Relaxed structures: Fm-3m LiCl(100) on Pnma TcP3(100)

6 cells of LiCl(100) on 5 of TcP3(100), with [001] along [001]; the film is strained by +1.8% and +0.9% in the plane and −0.7% along its normal. The learned potential PET-MAD placed the film on the substrate, for up to three pairs of terminations. DFT then relaxed up to 6 Å on each side of the interface, with the rest of the substrate held and the rest of the film rigid, and the same atoms of each slab alone.

The interface (48 Cl, 48 Li, 90 P and 30 Tc atoms), relaxed in r2SCAN+rVV10:
216
Lattice="0 5.1293 0 -15.5276 0 0 0 0 56" pbc="T T F"
P -13.211 2.448 7.068
P -10.106 2.448 7.068
P -7 2.448 7.068
P -3.894 2.448 7.068
P -0.789 2.448 7.068
Tc -14.761 0.881 7.969
Tc -11.655 0.881 7.969
Tc -8.55 0.881 7.969
Tc -5.444 0.881 7.969
Tc -2.339 0.881 7.969
P -13.208 4.252 8.285
P -10.103 4.252 8.285
P -6.997 4.252 8.285
P -3.892 4.252 8.285
P -0.786 4.252 8.285
P -14.753 1.855 9.956
P -11.647 1.855 9.956
P -8.542 1.855 9.956
P -5.436 1.855 9.956
P -2.331 1.855 9.956
P -13.201 3.37 10.329
P -10.096 3.37 10.329
P -6.99 3.37 10.329
P -3.885 3.37 10.329
P -0.779 3.37 10.329
P -14.751 0.92 11.956
P -11.646 0.92 11.956
P -8.54 0.92 11.956
P -5.435 0.92 11.956
P -2.329 0.92 11.956
Tc -13.199 4.364 12.447
Tc -10.093 4.364 12.447
Tc -6.987 4.364 12.447
Tc -3.882 4.364 12.447
Tc -0.776 4.364 12.447
P -14.751 2.677 13.312
P -11.646 2.677 13.312
P -8.54 2.677 13.312
P -5.435 2.677 13.312
P -2.329 2.677 13.312
P -13.199 0.113 14.642
P -10.093 0.113 14.642
P -6.987 0.113 14.642
P -3.882 0.113 14.642
P -0.776 0.113 14.642
Tc -14.751 1.799 15.507
Tc -11.646 1.799 15.507
Tc -8.54 1.799 15.507
Tc -5.435 1.799 15.507
Tc -2.329 1.799 15.507
P -13.199 3.485 15.998
P -10.093 3.485 15.998
P -6.987 3.485 15.998
P -3.882 3.485 15.998
P -0.776 3.485 15.998
P -14.751 0.754 17.621
P -11.646 0.754 17.621
P -8.54 0.754 17.621
P -5.435 0.754 17.621
P -2.329 0.754 17.621
P -13.199 4.376 18.005
P -10.093 4.376 18.005
P -6.987 4.376 18.005
P -3.882 4.376 18.005
P -0.776 4.376 18.005
P -14.751 1.644 19.628
P -11.646 1.644 19.628
P -8.54 1.644 19.628
P -5.435 1.644 19.628
P -2.329 1.644 19.628
Tc -13.199 3.33 20.118
Tc -10.093 3.33 20.118
Tc -6.987 3.33 20.118
Tc -3.882 3.33 20.118
Tc -0.776 3.33 20.118
P -14.751 5.017 20.983
P -11.646 5.017 20.983
P -8.54 5.017 20.983
P -5.435 5.017 20.983
P -2.329 5.017 20.983
P -13.199 2.452 22.314
P -10.093 2.452 22.314
P -6.987 2.452 22.314
P -3.882 2.452 22.314
P -0.776 2.452 22.314
Tc -14.751 0.766 23.179
Tc -11.646 0.766 23.179
Tc -8.54 0.766 23.179
Tc -5.435 0.766 23.179
Tc -2.329 0.766 23.179
P -13.199 4.216 23.645
P -10.097 4.216 23.652
P -6.985 4.206 23.696
P -3.884 4.206 23.696
P -0.772 4.216 23.652
P -14.735 1.786 25.249
P -11.663 1.786 25.249
P -8.575 1.783 25.268
P -2.295 1.783 25.268
P -5.435 1.756 25.421
P -13.199 3.309 25.635
P -10.128 3.305 25.649
P -0.742 3.305 25.649
P -7.027 3.278 25.748
P -3.842 3.279 25.748
P -14.705 0.888 27.244
P -11.692 0.888 27.244
P -8.712 0.894 27.258
P -2.157 0.894 27.258
P -5.435 0.76 27.503
Tc -13.198 4.281 27.621
Tc -10.219 4.259 27.645
Tc -0.65 4.259 27.646
Tc -7.332 4.253 27.777
Tc -3.538 4.253 27.779
P -5.435 2.991 28.256
P -14.674 2.625 28.594
P -11.723 2.625 28.595
P -8.723 2.578 28.629
P -2.145 2.577 28.629
Cl -7.97 4.806 30.983
Cl -2.917 4.807 30.962
Li -13.193 2.216 31.122
Li -8.113 2.171 31.216
Cl -5.442 2.193 31.197
Li -2.758 2.17 31.212
Cl -13.199 4.804 31.153
Li -5.438 4.763 31.311
Cl -10.577 2.188 31.616
Cl -0.297 2.187 31.615
Li -10.643 4.775 31.562
Li -0.211 4.776 31.562
Cl -7.954 2.208 33.848
Li -5.438 2.206 33.774
Cl -2.922 2.208 33.844
Cl -5.437 4.769 33.801
Cl -13.201 2.211 33.908
Li -13.198 4.778 33.86
Cl -10.575 4.764 33.941
Li -7.983 4.772 33.875
Li -2.892 4.771 33.877
Cl -0.3 4.764 33.939
Li -10.63 2.201 33.954
Li -0.244 2.201 33.953
Li -13.201 2.206 36.408
Cl -10.613 2.206 36.408
Li -8.025 2.206 36.408
Cl -5.437 2.206 36.408
Li -2.849 2.206 36.408
Cl -0.261 2.206 36.408
Cl -13.201 4.771 36.408
Li -10.613 4.771 36.408
Cl -8.025 4.771 36.408
Li -5.437 4.771 36.408
Cl -2.849 4.771 36.408
Li -0.261 4.771 36.408
Cl -13.201 2.206 38.931
Li -10.613 2.206 38.931
Cl -8.025 2.206 38.931
Li -5.437 2.206 38.931
Cl -2.849 2.206 38.931
Li -0.261 2.206 38.931
Li -13.201 4.771 38.931
Cl -10.613 4.771 38.931
Li -8.025 4.771 38.931
Cl -5.437 4.771 38.931
Li -2.849 4.771 38.931
Cl -0.261 4.771 38.931
Li -13.201 2.206 41.455
Cl -10.613 2.206 41.455
Li -8.025 2.206 41.455
Cl -5.437 2.206 41.455
Li -2.849 2.206 41.455
Cl -0.261 2.206 41.455
Cl -13.201 4.771 41.455
Li -10.613 4.771 41.455
Cl -8.025 4.771 41.455
Li -5.437 4.771 41.455
Cl -2.849 4.771 41.455
Li -0.261 4.771 41.455
Cl -13.201 2.206 43.979
Li -10.613 2.206 43.979
Cl -8.025 2.206 43.979
Li -5.437 2.206 43.979
Cl -2.849 2.206 43.979
Li -0.261 2.206 43.979
Li -13.201 4.771 43.979
Cl -10.613 4.771 43.979
Li -8.025 4.771 43.979
Cl -5.437 4.771 43.979
Li -2.849 4.771 43.979
Cl -0.261 4.771 43.979
Li -13.189 2.213 46.539
Cl -10.614 2.204 46.474
Li -8.014 2.213 46.539
Cl -5.438 2.204 46.474
Li -2.838 2.213 46.539
Cl -0.262 2.204 46.474
Cl -13.202 4.769 46.474
Li -10.601 4.777 46.539
Cl -8.026 4.769 46.474
Li -5.426 4.777 46.539
Cl -2.85 4.769 46.474
Li -0.25 4.777 46.539
Li -10.61 2.211 48.886
Li -5.434 2.211 48.886
Li -0.258 2.211 48.886
Li -13.198 4.775 48.886
Li -8.022 4.775 48.886
Li -2.846 4.775 48.886
Cl -13.198 2.206 49.059
Cl -8.022 2.206 49.059
Cl -2.846 2.206 49.059
Cl -10.61 4.77 49.059
Cl -5.434 4.77 49.059
Cl -0.258 4.77 49.059

The strained slab of Fm-3m LiCl(100) alone (48 Cl and 48 Li atoms), relaxed in r2SCAN+rVV10:
96
Lattice="0 5.1293 0 -15.5276 0 0 0 0 32" pbc="T T F"
Cl -10.617 2.208 7.134
Cl -5.437 2.211 7.138
Cl -0.264 2.208 7.138
Cl -13.202 4.773 7.134
Cl -8.027 4.78 7.13
Cl -2.855 4.779 7.135
Li -13.194 2.218 7.314
Li -8.026 2.226 7.314
Li -2.851 2.225 7.316
Li -10.611 4.781 7.313
Li -5.427 4.806 7.314
Li -0.259 4.78 7.313
Li -10.618 2.216 9.649
Li -0.266 2.209 9.648
Li -13.201 4.774 9.643
Li -8.026 4.771 9.645
Li -2.854 4.78 9.649
Cl -13.203 2.212 9.718
Cl -8.026 2.21 9.719
Li -5.438 2.211 9.651
Cl -2.851 2.209 9.72
Cl -10.614 4.775 9.718
Cl -5.438 4.776 9.721
Cl -0.262 4.775 9.72
Li -13.203 2.212 12.218
Cl -10.615 2.212 12.218
Li -8.027 2.212 12.218
Cl -5.439 2.212 12.218
Li -2.851 2.212 12.218
Cl -0.264 2.212 12.218
Cl -13.203 4.776 12.218
Li -10.615 4.776 12.218
Cl -8.027 4.776 12.218
Li -5.439 4.776 12.218
Cl -2.851 4.776 12.218
Li -0.264 4.776 12.218
Cl -13.203 2.212 14.742
Li -10.615 2.212 14.742
Cl -8.027 2.212 14.742
Li -5.439 2.212 14.742
Cl -2.851 2.212 14.742
Li -0.264 2.212 14.742
Li -13.203 4.776 14.742
Cl -10.615 4.776 14.742
Li -8.027 4.776 14.742
Cl -5.439 4.776 14.742
Li -2.851 4.776 14.742
Cl -0.264 4.776 14.742
Li -13.203 2.212 17.266
Cl -10.615 2.212 17.266
Li -8.027 2.212 17.266
Cl -5.439 2.212 17.266
Li -2.851 2.212 17.266
Cl -0.264 2.212 17.266
Cl -13.203 4.776 17.266
Li -10.615 4.776 17.266
Cl -8.027 4.776 17.266
Li -5.439 4.776 17.266
Cl -2.851 4.776 17.266
Li -0.264 4.776 17.266
Cl -13.203 2.212 19.789
Li -10.615 2.212 19.789
Cl -8.027 2.212 19.789
Li -5.439 2.212 19.789
Cl -2.851 2.212 19.789
Li -0.264 2.212 19.789
Li -13.203 4.776 19.789
Cl -10.615 4.776 19.789
Li -8.027 4.776 19.789
Cl -5.439 4.776 19.789
Li -2.851 4.776 19.789
Cl -0.264 4.776 19.789
Li -13.191 2.219 22.349
Cl -10.616 2.21 22.285
Li -8.016 2.219 22.349
Cl -5.44 2.21 22.285
Li -2.84 2.219 22.349
Cl -0.264 2.21 22.285
Cl -13.204 4.775 22.285
Li -10.604 4.783 22.349
Cl -8.028 4.775 22.285
Li -5.428 4.783 22.349
Cl -2.852 4.775 22.285
Li -0.252 4.783 22.349
Li -10.612 2.216 24.697
Li -5.436 2.216 24.697
Li -0.26 2.216 24.697
Li -13.2 4.781 24.697
Li -8.024 4.781 24.697
Li -2.848 4.781 24.697
Cl -13.2 2.211 24.87
Cl -8.024 2.211 24.87
Cl -2.848 2.211 24.87
Cl -10.612 4.776 24.87
Cl -5.436 4.776 24.87
Cl -0.26 4.776 24.87
